Relaxed surfaces of Mg4NiRh6Bi6 (Im-3m)

Miller indices refer to the conventional cell with roughly a = 8.6 Å. A slab's termination, or an adsorbate's site, needn't be the most stable one. Unless it was free, the lattice is the bulk crystal's, which may come from another functional.

A (211) slab with H added as an adsorbate (18 Bi, 1 H, 12 Mg, 3 Ni and 18 Rh atoms), relaxed in RPBE with the first 28 atoms held:
52
Lattice="7.6605 0 0 0 12.5096 0 0 0 25.2936" pbc="T T F"
Bi 6.731 2.024 6.426
Bi 4.359 6.639 6.393
Mg 3.764 3.662 6.481
Bi 6.611 10.452 6.555
Rh 6.345 4.627 7.139
Rh 6.634 7.84 7.356
Mg 1.267 5.957 7.471
Ni 5.364 0.03 7.777
Rh 1.247 3.082 7.765
Rh 1.089 9.562 7.937
Mg 1.035 12.479 7.992
Bi 3.574 10.554 8.598
Bi 3.507 1.802 8.833
Rh 3.778 4.779 8.837
Rh 3.958 7.807 8.878
Bi 6.124 6.137 9.324
Mg 6.363 2.947 9.441
Mg 6.337 9.408 9.651
Bi 6.629 12.446 10.088
Bi 1.62 8.139 10.233
Bi 1.542 4.247 10.306
Rh 1.27 1.508 10.471
Rh 1.372 10.941 10.465
Rh 3.83 3.029 11.397
Mg 3.83 6.231 11.397
Ni 0 6.258 11.397
Rh 3.83 9.501 11.397
Mg 3.83 12.312 11.397
Rh 6.406 1.522 12.334
Rh 6.263 10.979 12.343
Bi 6.12 4.249 12.501
Bi 6.058 8.175 12.5
Bi 1.037 12.444 12.707
Mg 1.35 9.403 13.147
Mg 1.276 2.932 13.401
Bi 1.552 6.141 13.478
Bi 4.161 1.81 13.967
Rh 3.873 4.767 13.971
Rh 3.781 7.771 13.951
Bi 4.09 10.542 14.208
Rh 6.567 9.521 14.836
Mg 6.629 12.481 14.8
Ni 2.318 0.014 15.007
Rh 6.42 3.104 15.073
Mg 6.263 6.314 15.211
Rh 1.056 7.857 15.435
Rh 1.249 4.613 15.68
H 7.133 4.434 15.983
Bi 1.033 10.455 16.237
Mg 3.884 3.644 16.326
Bi 0.954 1.946 16.432
Bi 3.256 6.601 16.441

A (211) slab with H added as an adsorbate (18 Bi, 1 H, 12 Mg, 3 Ni and 18 Rh atoms), relaxed in RPBE with the first 28 atoms held:
52
Lattice="7.6605 0 0 0 12.5096 0 0 0 25.2936" pbc="T T F"
Bi 6.731 2.024 6.426
Bi 4.359 6.639 6.393
Mg 3.764 3.662 6.481
Bi 6.611 10.452 6.555
Rh 6.345 4.627 7.139
Rh 6.634 7.84 7.356
Mg 1.267 5.957 7.471
Ni 5.364 0.03 7.777
Rh 1.247 3.082 7.765
Rh 1.089 9.562 7.937
Mg 1.035 12.479 7.992
Bi 3.574 10.554 8.598
Bi 3.507 1.802 8.833
Rh 3.778 4.779 8.837
Rh 3.958 7.807 8.878
Bi 6.124 6.137 9.324
Mg 6.363 2.947 9.441
Mg 6.337 9.408 9.651
Bi 6.629 12.446 10.088
Bi 1.62 8.139 10.233
Bi 1.542 4.247 10.306
Rh 1.27 1.508 10.471
Rh 1.372 10.941 10.465
Rh 3.83 3.029 11.397
Mg 3.83 6.231 11.397
Ni 0 6.258 11.397
Rh 3.83 9.501 11.397
Mg 3.83 12.312 11.397
Rh 6.279 10.96 12.331
Rh 6.429 1.538 12.359
Bi 6.123 4.262 12.506
Bi 6.049 8.152 12.57
Bi 1.038 12.439 12.707
Mg 1.345 9.397 13.151
Mg 1.244 2.913 13.444
Bi 1.532 6.12 13.476
Bi 4.146 1.795 13.927
Rh 3.699 7.805 13.898
Rh 3.897 4.782 13.972
Bi 4.105 10.56 14.208
Mg 6.656 0.007 14.817
Rh 6.6 9.587 14.854
Ni 2.302 0.048 15.013
Rh 6.346 3.087 15.134
Mg 6.449 5.964 15.348
Rh 1.052 7.832 15.444
Rh 1.375 4.618 15.684
Bi 1.089 10.449 16.238
Mg 3.886 3.615 16.333
Bi 3.342 6.639 16.391
Bi 0.963 2.027 16.469
H 5.946 3.472 16.69

A (211) slab with S added as an adsorbate (18 Bi, 12 Mg, 3 Ni, 18 Rh and 1 S atoms), relaxed in RPBE with the first 28 atoms held:
52
Lattice="7.6605 0 0 0 12.5096 0 0 0 25.2936" pbc="T T F"
Bi 6.731 2.024 6.426
Bi 4.359 6.639 6.393
Mg 3.764 3.662 6.481
Bi 6.611 10.452 6.555
Rh 6.345 4.627 7.139
Rh 6.634 7.84 7.356
Mg 1.267 5.957 7.471
Ni 5.364 0.03 7.777
Rh 1.247 3.082 7.765
Rh 1.089 9.562 7.937
Mg 1.035 12.479 7.992
Bi 3.574 10.554 8.598
Bi 3.507 1.802 8.833
Rh 3.778 4.779 8.837
Rh 3.958 7.807 8.878
Bi 6.124 6.137 9.324
Mg 6.363 2.947 9.441
Mg 6.337 9.408 9.651
Bi 6.629 12.446 10.088
Bi 1.62 8.139 10.233
Bi 1.542 4.247 10.306
Rh 1.27 1.508 10.471
Rh 1.372 10.941 10.465
Rh 3.83 3.029 11.397
Mg 3.83 6.231 11.397
Ni 0 6.258 11.397
Rh 3.83 9.501 11.397
Mg 3.83 12.312 11.397
Rh 6.431 1.57 12.327
Rh 6.26 10.993 12.315
Bi 6.069 8.19 12.501
Bi 6.097 4.287 12.556
Bi 1.041 12.458 12.707
Mg 1.371 9.443 13.146
Mg 1.317 2.961 13.351
Bi 1.488 6.198 13.544
Rh 3.705 4.667 13.856
Bi 4.179 1.808 13.983
Rh 3.808 7.733 13.979
Bi 4.121 10.515 14.189
Mg 6.642 0.02 14.799
Rh 6.628 9.59 14.822
Rh 6.552 2.97 15.027
Ni 2.402 12.492 14.969
Mg 6.226 6.858 15.446
Rh 1.143 7.986 15.486
Rh 1.384 4.591 15.752
Mg 4.268 3.874 16.301
Bi 1.046 10.551 16.285
Bi 1.125 1.887 16.408
Bi 3.236 6.656 16.505
S 6.844 4.69 16.608

A (211) slab with S added as an adsorbate (18 Bi, 12 Mg, 3 Ni, 18 Rh and 1 S atoms), relaxed in RPBE with the first 28 atoms held:
52
Lattice="7.6605 0 0 0 12.5096 0 0 0 25.2936" pbc="T T F"
Bi 6.731 2.024 6.426
Bi 4.359 6.639 6.393
Mg 3.764 3.662 6.481
Bi 6.611 10.452 6.555
Rh 6.345 4.627 7.139
Rh 6.634 7.84 7.356
Mg 1.267 5.957 7.471
Ni 5.364 0.03 7.777
Rh 1.247 3.082 7.765
Rh 1.089 9.562 7.937
Mg 1.035 12.479 7.992
Bi 3.574 10.554 8.598
Bi 3.507 1.802 8.833
Rh 3.778 4.779 8.837
Rh 3.958 7.807 8.878
Bi 6.124 6.137 9.324
Mg 6.363 2.947 9.441
Mg 6.337 9.408 9.651
Bi 6.629 12.446 10.088
Bi 1.62 8.139 10.233
Bi 1.542 4.247 10.306
Rh 1.27 1.508 10.471
Rh 1.372 10.941 10.465
Rh 3.83 3.029 11.397
Mg 3.83 6.231 11.397
Ni 0 6.258 11.397
Rh 3.83 9.501 11.397
Mg 3.83 12.312 11.397
Rh 6.394 1.511 12.29
Rh 6.276 10.943 12.35
Bi 6.129 4.25 12.511
Bi 6.053 8.168 12.577
Bi 1.019 12.417 12.715
Mg 1.296 9.396 13.216
Mg 1.291 2.918 13.359
Bi 1.51 6.13 13.514
Rh 3.642 7.799 13.831
Bi 4.157 1.788 13.92
Rh 3.9 4.771 13.984
Bi 4.085 10.524 14.223
Mg 6.608 12.478 14.808
Rh 6.565 9.554 14.934
Ni 2.356 0.03 14.978
Rh 6.438 2.963 15.019
Mg 6.43 5.637 15.515
Rh 1.151 7.856 15.577
Rh 1.389 4.536 15.665
Mg 3.943 3.549 16.321
Bi 3.399 6.577 16.347
Bi 1.084 10.571 16.316
Bi 0.96 1.96 16.395
S 6.743 7.88 16.555

A (211) slab (18 Bi, 12 Mg, 3 Ni and 18 Rh atoms), relaxed in RPBE with the first 28 atoms held:
51
Lattice="7.6605 0 0 0 12.5096 0 0 0 25.2936" pbc="T T F"
Bi 6.731 2.024 6.426
Bi 4.359 6.639 6.393
Mg 3.764 3.662 6.481
Bi 6.611 10.452 6.555
Rh 6.345 4.627 7.139
Rh 6.634 7.84 7.356
Mg 1.267 5.957 7.471
Ni 5.364 0.03 7.777
Rh 1.247 3.082 7.765
Rh 1.089 9.562 7.937
Mg 1.035 12.479 7.992
Bi 3.574 10.554 8.598
Bi 3.507 1.802 8.833
Rh 3.778 4.779 8.837
Rh 3.958 7.807 8.878
Bi 6.124 6.137 9.324
Mg 6.363 2.947 9.441
Mg 6.337 9.408 9.651
Bi 6.629 12.446 10.088
Bi 1.62 8.139 10.233
Bi 1.542 4.247 10.306
Rh 1.27 1.508 10.471
Rh 1.372 10.941 10.465
Rh 3.83 3.029 11.397
Mg 3.83 6.231 11.397
Ni 0 6.258 11.397
Rh 3.83 9.501 11.397
Mg 3.83 12.312 11.397
Rh 6.394 1.509 12.323
Rh 6.268 10.958 12.336
Bi 6.123 4.252 12.493
Bi 6.043 8.145 12.563
Bi 1.036 12.444 12.706
Mg 1.332 9.41 13.159
Mg 1.312 2.948 13.344
Bi 1.53 6.141 13.474
Rh 3.699 7.81 13.908
Bi 4.165 1.802 13.969
Rh 3.884 4.785 13.956
Bi 4.103 10.555 14.217
Mg 6.644 12.474 14.807
Rh 6.597 9.558 14.855
Ni 2.304 0.017 15.019
Rh 6.432 3.086 15.029
Mg 6.443 5.949 15.361
Rh 1.056 7.829 15.463
Rh 1.356 4.619 15.66
Mg 3.948 3.67 16.319
Bi 1.069 10.437 16.258
Bi 0.947 2.022 16.364
Bi 3.345 6.635 16.4
